Relaxed structures: Pnma PrScO3(100) on Pnma YScO3(001)

1 cell of PrScO3(100) on 1 of YScO3(001), with [001] along [100]; the film is strained by +1.9% and −1.9% in the plane and +0.0% along its normal. The learned potential PET-MAD placed the film on the substrate, for up to three pairs of terminations. DFT then relaxed up to 6 Å on each side of the interface, with the rest of the substrate held and the rest of the film rigid, and the same atoms of each slab alone.

The interface (84 O, 14 Pr, 28 Sc and 14 Y atoms), relaxed in r2SCAN+rVV10:
140
Lattice="5.7148 0 0 0 7.8883 0 0 0 51.2" pbc="T T F"
O 2.092 0.181 6.574
O 2.09 3.762 6.571
O 0.326 5.915 6.84
Y 3.076 1.974 7.311
Y 2.609 5.918 7.343
Sc 0.224 3.983 7.355
Sc 0.224 7.848 7.361
O 5.346 1.972 7.607
O 4.062 4.486 8.427
O 4.067 7.343 8.43
O 1.082 4.363 9.118
O 1.086 7.458 9.118
O 2.532 1.971 9.386
Y 5.357 5.912 9.896
Sc 2.9 3.961 10.062
Sc 2.902 7.87 10.063
Y 0.382 1.973 10.173
O 3.196 5.916 10.764
O 4.611 0.572 11.102
O 4.612 3.376 11.102
O 1.756 0.532 11.735
O 1.756 3.413 11.735
O 0.326 5.916 12.058
Y 3.221 1.972 12.658
Sc 0 0 12.76
Sc 0 3.944 12.76
Y 2.494 5.916 12.863
O 5.389 1.972 13.462
O 3.959 4.476 13.785
O 3.959 7.357 13.785
O 1.102 4.476 14.443
O 1.102 7.357 14.443
O 2.531 1.972 14.767
Y 5.351 5.916 15.366
Sc 2.857 0 15.469
Sc 2.857 3.944 15.469
Y 0.364 1.972 15.571
O 3.183 5.916 16.171
O 4.613 0.532 16.494
O 4.613 3.413 16.494
O 1.756 0.532 17.152
O 1.756 3.413 17.152
O 0.326 5.916 17.475
Y 3.221 1.972 18.075
Sc 0 0 18.177
Sc 0 3.944 18.177
Y 2.494 5.916 18.279
O 5.389 1.972 18.879
O 3.959 4.476 19.202
O 3.959 7.357 19.202
O 1.102 4.48 19.849
O 1.102 7.352 19.849
O 2.525 1.972 20.174
Y 5.332 5.916 20.743
Sc 2.847 0.014 20.882
Sc 2.848 3.931 20.883
Y 0.357 1.972 20.997
O 3.171 5.916 21.581
O 4.601 0.525 21.885
O 4.602 3.419 21.886
O 1.729 0.549 22.552
O 1.73 3.395 22.552
O 0.317 5.916 22.876
Y 3.189 1.972 23.555
Sc 5.68 3.976 23.559
Sc 5.68 7.857 23.559
Y 2.495 5.916 23.667
O 5.381 1.972 24.21
O 3.858 4.311 24.519
O 3.858 7.521 24.519
O 1.117 4.408 25.248
O 1.117 7.424 25.248
O 2.612 1.972 25.983
Sc 2.9 4.031 26.301
Sc 2.9 7.801 26.301
Pr 0.229 1.972 26.413
Pr 5.676 5.916 26.651
O 3.336 5.916 26.846
O 4.552 0.437 27.53
O 4.552 3.506 27.53
O 1.667 4.127 28.034
O 1.667 7.705 28.033
Pr 2.969 1.972 28.907
O 5.216 5.916 29.066
Sc 0.013 0.005 29.273
Sc 0.013 3.938 29.273
O 0.594 1.972 29.41
Pr 2.831 5.916 29.355
O 4.013 0.437 30.374
O 4.011 3.507 30.373
O 1.157 4.325 30.96
O 1.162 7.504 30.957
Pr 5.697 1.972 31.805
O 3.473 5.915 31.884
Sc 2.888 0 32.103
Sc 2.886 3.943 32.103
O 2.3 1.972 32.322
Pr 0.077 5.916 32.401
O 4.613 0.384 33.248
O 4.614 3.56 33.248
O 1.759 4.325 33.861
O 1.754 7.505 33.858
Pr 2.934 1.972 34.706
O 5.158 5.915 34.785
Sc 0.029 -0.001 35.004
Sc 0.03 3.943 35.003
O 0.616 1.971 35.223
Pr 2.84 5.916 35.302
O 4.016 0.382 36.149
O 4.018 3.56 36.149
O 1.157 4.325 36.763
O 1.162 7.504 36.759
Pr 5.697 1.972 37.607
O 3.473 5.915 37.687
Sc 2.888 0 37.906
Sc 2.886 3.943 37.905
O 2.3 1.972 38.125
Pr 0.077 5.916 38.203
O 4.613 0.384 39.05
O 4.614 3.56 39.051
O 1.759 4.325 39.664
O 1.754 7.505 39.661
Pr 2.925 1.973 40.506
O 5.205 5.917 40.698
Sc 0.065 0.015 40.834
Sc 0.065 3.931 40.834
O 0.611 1.973 41.038
Pr 2.806 5.917 41.126
O 4.018 0.382 41.93
O 4.02 3.558 41.932
O 1.248 4.318 42.562
O 1.248 7.513 42.56
Pr 0.1 1.976 43.558
O 3.292 5.918 43.599
Sc 3.075 0.102 43.664
Sc 3.077 3.845 43.666
Pr 5.648 5.919 43.893
O 2.365 1.974 44.039
O 4.859 0.12 44.604
O 4.859 3.825 44.607

The strained slab of Pnma PrScO3(100) alone (42 O, 14 Pr and 14 Sc atoms), relaxed in r2SCAN+rVV10:
70
Lattice="5.7148 0 0 0 7.8883 0 0 0 33.6" pbc="T T F"
O 0.887 4.08 7.237
O 0.887 7.75 7.236
O 3.406 5.915 7.79
Pr 0.126 1.971 7.989
Sc 2.666 4.055 8.144
Sc 2.667 7.775 8.143
O 2.457 1.971 8.233
Pr 5.649 5.915 8.329
O 4.48 0.389 9.281
O 4.48 3.553 9.282
O 1.719 4.354 9.885
O 1.719 7.475 9.883
Pr 2.967 1.971 10.659
O 5.111 5.915 10.789
Sc 5.684 3.952 10.988
Sc 5.685 7.877 10.988
O 0.578 1.971 11.076
Pr 2.804 5.915 11.32
O 4.023 0.426 12.175
O 4.022 3.516 12.175
O 1.133 4.324 12.746
O 1.137 7.503 12.743
Pr 5.673 1.972 13.591
O 3.449 5.914 13.671
Sc 2.862 3.942 13.889
Sc 2.863 7.887 13.889
O 2.275 1.971 14.108
Pr 0.052 5.915 14.187
O 4.588 0.383 15.034
O 4.589 3.559 15.035
O 1.734 4.324 15.648
O 1.729 7.504 15.645
Pr 2.909 1.971 16.493
O 5.133 5.915 16.571
Sc 0.005 3.942 16.79
Sc 0.004 7.887 16.791
O 0.591 1.97 17.01
Pr 2.815 5.915 17.088
O 3.992 0.381 17.935
O 3.993 3.559 17.936
O 1.133 4.324 18.549
O 1.137 7.503 18.546
Pr 5.673 1.972 19.394
O 3.449 5.914 19.473
Sc 2.862 3.942 19.692
Sc 2.863 7.887 19.692
O 2.275 1.971 19.911
Pr 0.052 5.915 19.989
O 4.588 0.383 20.836
O 4.589 3.559 20.837
O 1.729 7.504 21.447
O 1.734 4.324 21.45
Pr 2.9 1.972 22.293
O 5.18 5.916 22.484
Sc 0.04 0.014 22.621
Sc 0.04 3.93 22.621
O 0.586 1.972 22.824
Pr 2.781 5.916 22.913
O 3.993 0.381 23.716
O 3.995 3.558 23.718
O 1.223 4.317 24.348
O 1.223 7.512 24.347
Pr 0.075 1.975 25.344
O 3.268 5.917 25.385
Sc 3.05 0.102 25.451
Sc 3.052 3.844 25.453
Pr 5.623 5.918 25.68
O 2.341 1.973 25.825
O 4.834 0.12 26.391
O 4.835 3.824 26.394
